Relaxed structures: Fd-3m LaMg2(110) on R-3m PtCoO2(01-12)

1 cell of LaMg2(110) on 3 of PtCoO2(01-12), with [1-10] along [01-1-1]; the film is strained by −0.6% and −3.6% in the plane and +1.6% along its normal. The learned potential PET-MAD placed the film on the substrate, for up to three pairs of terminations. DFT then relaxed up to 6 Å on each side of the interface, with the rest of the substrate held and the rest of the film rigid, and the same atoms of each slab alone.

The interface (15 Co, 8 La, 16 Mg, 30 O and 15 Pt atoms), relaxed in r2SCAN+rVV10:
84
Lattice="0 6.1582 0 -8.4461 0 0 0 0 36" pbc="T T F"
O -7.036 2.413 6.516
O -4.221 2.413 6.516
O -1.406 2.413 6.516
Co -8.443 3.49 7.027
Co -5.628 3.49 7.027
Co -2.812 3.49 7.027
Pt -7.037 0.534 7.071
Pt -4.222 0.534 7.071
Pt -1.406 0.534 7.071
O -7.036 4.723 7.483
O -4.221 4.723 7.483
O -1.405 4.723 7.483
O -5.63 3.092 8.832
O -2.815 3.092 8.832
O 0.001 3.092 8.832
Co -7.038 4.237 9.331
Co -4.223 4.237 9.331
Co -1.407 4.237 9.331
Pt -5.632 1.155 9.375
Pt -2.816 1.155 9.375
Pt -0.001 1.155 9.375
O -5.63 5.376 9.869
O -2.815 5.376 9.869
O 0 5.376 9.869
O -7.037 3.728 11.159
O -4.222 3.728 11.159
O -1.407 3.728 11.159
Pt -7.038 1.792 11.681
Pt -4.223 1.792 11.681
Pt -1.408 1.792 11.681
Co -5.631 4.871 11.681
Co -2.815 4.871 11.681
Co 0 4.871 11.681
O -7.034 6.021 12.205
O -4.224 6.021 12.213
O -1.411 6.02 12.198
O -8.441 4.374 13.493
O -5.629 4.364 13.507
O -2.818 4.362 13.502
Pt -5.626 2.421 14.014
Pt -2.814 2.414 13.99
Pt -0.003 2.423 13.952
Co -7.033 5.53 14.032
Co -1.407 5.521 14.024
Co -4.224 5.516 14.052
O -8.445 0.524 14.467
O -2.817 0.506 14.537
O -5.625 0.509 14.575
O -1.395 4.984 15.842
O -7.048 5.006 15.871
O -4.222 4.973 15.879
Pt -7.078 3.033 16.345
Pt -4.189 3.021 16.372
Pt -1.397 3.021 16.402
Co -0.04 6.156 16.448
Co -5.614 6.094 16.529
Co -2.797 6.058 16.469
O -7.065 1.095 17.062
O -4.174 1.083 17.139
O -1.429 1.103 17.07
La -8 5.096 18.415
Mg -2.887 4.124 18.466
Mg -2.667 1.022 18.637
La -5.77 2.071 18.724
Mg -4.941 5.353 20.292
Mg -0.714 2.369 20.377
La -3.755 2.335 21.848
La -1.944 5.495 21.783
Mg -7.067 0.795 21.853
Mg -7.056 3.879 21.857
Mg -4.97 5.449 23.434
Mg -0.721 2.384 23.455
Mg -2.856 0.846 25.029
La -6.033 2.389 25.04
Mg -2.856 3.926 25.031
La -8.124 5.464 25.041
Mg -0.767 2.386 26.586
Mg -4.949 5.463 26.589
Mg -7.083 0.845 28.131
La -3.891 2.38 28.127
Mg -7.083 3.925 28.128
La -1.829 5.472 28.128
Mg -0.852 2.385 29.639
Mg -4.867 5.459 29.636

The strained slab of Fd-3m LaMg2(110) alone (8 La and 16 Mg atoms), relaxed in r2SCAN+rVV10:
24
Lattice="0 6.1582 0 -8.4461 0 0 0 0 24" pbc="T T F"
Mg -2.777 0.831 6.575
Mg -2.777 3.91 6.576
La -5.907 2.371 6.71
La -8.091 5.449 6.708
Mg -0.629 2.37 8.024
Mg -4.925 5.45 8.024
Mg -7 0.831 9.647
La -3.843 2.371 9.553
Mg -6.999 3.91 9.647
La -1.708 5.449 9.552
Mg -0.672 2.371 11.185
Mg -4.88 5.45 11.185
Mg -2.776 0.83 12.749
La -5.953 2.373 12.76
Mg -2.776 3.91 12.751
La -8.045 5.448 12.76
Mg -0.687 2.37 14.305
Mg -4.869 5.447 14.308
La -3.811 2.364 15.847
Mg -7.003 3.909 15.847
La -1.75 5.456 15.848
Mg -7.003 0.829 15.85
Mg -0.772 2.369 17.358
Mg -4.788 5.443 17.356

The interface (15 Co, 8 La, 16 Mg, 30 O and 15 Pt atoms), relaxed in r2SCAN+rVV10:
84
Lattice="0 6.1582 0 -8.4461 0 0 0 0 35.84" pbc="T T F"
O -7.036 2.413 6.977
O -4.221 2.413 6.977
O -1.406 2.413 6.977
Pt -7.037 0.534 7.532
Pt -4.222 0.534 7.532
Pt -1.406 0.534 7.532
Co -8.443 3.49 7.488
Co -5.628 3.49 7.488
Co -2.812 3.49 7.488
O -7.036 4.723 7.944
O -4.221 4.723 7.944
O -1.405 4.723 7.944
O -5.63 3.092 9.293
O -2.815 3.092 9.293
O 0.001 3.092 9.293
Pt -5.632 1.155 9.836
Pt -2.816 1.155 9.836
Pt -0.001 1.155 9.836
Co -7.038 4.237 9.792
Co -4.223 4.237 9.792
Co -1.407 4.237 9.792
O -5.63 5.376 10.33
O -2.815 5.376 10.33
O 0 5.376 10.33
O -7.037 3.728 11.62
O -4.222 3.728 11.62
O -1.407 3.728 11.62
Pt -7.038 1.792 12.142
Pt -4.223 1.792 12.142
Pt -1.408 1.792 12.142
Co -5.631 4.871 12.142
Co -2.815 4.871 12.142
Co 0 4.871 12.142
O -7.038 6.02 12.663
O -4.222 6.02 12.67
O -1.409 6.021 12.669
O -5.626 4.37 13.96
O -2.811 4.37 13.967
O -0.004 4.371 13.961
Pt -5.616 2.422 14.431
Pt -0.021 2.419 14.433
Pt -2.812 2.422 14.452
Co -7.038 5.53 14.487
Co -4.21 5.526 14.498
Co -1.41 5.527 14.506
O -5.619 0.512 14.973
O -2.816 0.519 14.99
O -0.005 0.517 14.983
O -7.036 4.987 16.307
O -1.391 5.012 16.348
O -4.193 4.994 16.357
Pt -7.045 2.967 16.709
Pt -4.265 3.026 16.834
Pt -1.337 3.085 16.89
Co -5.612 6.119 16.917
Co -0.003 6.123 16.938
Co -2.762 6.085 17.011
O -7.031 1.095 17.419
O -4.248 1.067 17.584
O -1.339 1.111 17.621
Mg -7.01 4.773 18.452
Mg -2.817 1.931 18.643
La -3.851 4.947 19.098
La -5.939 1.735 19.376
Mg -0.706 0.338 19.535
Mg -0.691 3.482 19.726
Mg -6.974 4.979 21.321
Mg -2.776 1.892 21.395
Mg -4.894 0.373 22.833
La -8.089 1.916 22.796
Mg -4.88 3.46 22.835
La -1.686 5.034 22.825
Mg -2.772 1.931 24.421
Mg -6.991 5.011 24.426
Mg -0.659 0.395 25.926
Mg -0.659 3.472 25.923
La -5.987 1.935 26.022
La -3.779 5.014 26.019
Mg -2.718 1.933 27.549
Mg -7.042 5.013 27.544
La -8.022 1.937 28.843
La -1.737 5.01 28.848
Mg -4.883 0.398 28.969
Mg -4.88 3.476 28.972

The strained slab of Fd-3m LaMg2(110) alone (8 La and 16 Mg atoms), relaxed in r2SCAN+rVV10:
24
Lattice="0 6.1582 0 -8.4461 0 0 0 0 24" pbc="T T F"
Mg -2.849 1.947 6.516
Mg -6.909 5.027 6.516
Mg -0.655 0.408 8.081
La -5.895 1.948 8.088
Mg -0.655 3.487 8.081
La -3.862 5.027 8.088
Mg -2.778 1.947 9.641
Mg -6.978 5.027 9.642
Mg -4.878 0.408 11.221
La -8.094 1.947 11.206
Mg -4.877 3.487 11.221
La -1.66 5.026 11.207
Mg -2.766 1.946 12.805
Mg -6.985 5.026 12.81
Mg -0.654 0.409 14.31
Mg -0.653 3.487 14.307
La -5.981 1.949 14.406
La -3.774 5.029 14.404
Mg -2.712 1.948 15.933
Mg -7.036 5.028 15.928
La -8.016 1.952 17.227
La -1.731 5.025 17.233
Mg -4.877 0.412 17.354
Mg -4.875 3.49 17.357

The interface (15 Co, 8 La, 16 Mg, 30 O and 15 Pt atoms), relaxed in r2SCAN+rVV10:
84
Lattice="0 6.1582 0 -8.4461 0 0 0 0 38.4" pbc="T T F"
O -7.036 2.413 7.642
O -4.221 2.413 7.642
O -1.406 2.413 7.642
Pt -7.037 0.534 8.197
Pt -4.222 0.534 8.197
Pt -1.406 0.534 8.197
Co -8.443 3.49 8.153
Co -5.628 3.49 8.153
Co -2.812 3.49 8.153
O -7.036 4.723 8.609
O -4.221 4.723 8.609
O -1.405 4.723 8.609
O -5.63 3.092 9.958
O -2.815 3.092 9.958
O 0.001 3.092 9.958
Pt -5.632 1.155 10.501
Pt -2.816 1.155 10.501
Pt -0.001 1.155 10.501
Co -7.038 4.237 10.457
Co -4.223 4.237 10.457
Co -1.407 4.237 10.457
O -5.63 5.376 10.995
O -2.815 5.376 10.995
O 0 5.376 10.995
O -7.037 3.728 12.285
O -4.222 3.728 12.285
O -1.407 3.728 12.285
Pt -7.038 1.792 12.807
Pt -4.223 1.792 12.807
Pt -1.408 1.792 12.807
Co -5.631 4.871 12.807
Co -2.815 4.871 12.807
Co 0 4.871 12.807
O -7.04 6.021 13.321
O -4.22 6.021 13.338
O -1.41 6.02 13.341
O -5.624 4.374 14.622
O -2.816 4.36 14.632
O -0.006 4.362 14.622
Pt -5.62 2.421 15.088
Pt -2.812 2.411 15.13
Pt -0.017 2.406 15.094
Co -7.038 5.528 15.144
Co -4.216 5.528 15.169
Co -1.414 5.512 15.178
O -5.625 0.52 15.622
O -2.812 0.505 15.703
O -0.011 0.505 15.658
O -7.043 4.986 16.94
O -4.21 4.992 17.026
O -1.416 4.963 17.014
Pt -7.086 3.043 17.396
Pt -4.192 3.018 17.486
Pt -1.369 3.019 17.541
Co 0 6.029 17.599
Co -5.673 6.071 17.618
Co -2.777 6.076 17.698
O -7.104 1.09 18.159
O -4.231 1.062 18.279
O -1.332 1.066 18.314
Mg -5.769 1.962 19.271
Mg -8.301 4.029 19.655
La -4.791 5.022 19.661
Mg -8.269 0.803 19.889
La -2.732 2.073 19.975
Mg -1.942 5.3 21.643
Mg -6.314 2.415 21.862
Mg -4.1 0.748 23.129
La -7.38 5.475 23.064
Mg -4.081 3.854 23.201
La -0.892 2.275 23.253
Mg -6.206 2.329 24.805
Mg -1.987 5.407 24.8
Mg -8.307 0.799 26.331
La -3.035 2.333 26.337
Mg -8.307 3.859 26.334
La -5.177 5.41 26.412
Mg -6.198 2.332 27.947
Mg -1.914 5.407 27.874
La -7.205 5.415 29.3
Mg -4.017 0.799 29.417
La -0.855 2.329 29.432
Mg -4.02 3.865 29.42
Mg -1.783 5.412 30.887

The strained slab of Fd-3m LaMg2(110) alone (8 La and 16 Mg atoms), relaxed in r2SCAN+rVV10:
24
Lattice="0 6.1582 0 -8.4461 0 0 0 0 25.6" pbc="T T F"
Mg -6.08 2.266 6.609
La -5.003 5.344 8.037
Mg -8.267 0.714 8.095
Mg -8.266 3.82 8.095
La -3.03 2.269 8.182
Mg -1.947 5.346 9.611
Mg -6.138 2.267 9.673
Mg -4.058 0.714 11.205
La -0.884 2.265 11.207
Mg -4.059 3.821 11.205
La -7.249 5.347 11.153
Mg -6.172 2.266 12.806
Mg -1.953 5.344 12.801
Mg -8.274 0.736 14.332
La -3.002 2.271 14.338
Mg -8.274 3.796 14.335
La -5.144 5.348 14.414
Mg -6.164 2.269 15.948
Mg -1.881 5.345 15.876
La -7.172 5.352 17.302
Mg -3.984 0.736 17.418
La -0.821 2.266 17.434
Mg -3.987 3.802 17.422
Mg -1.749 5.35 18.889
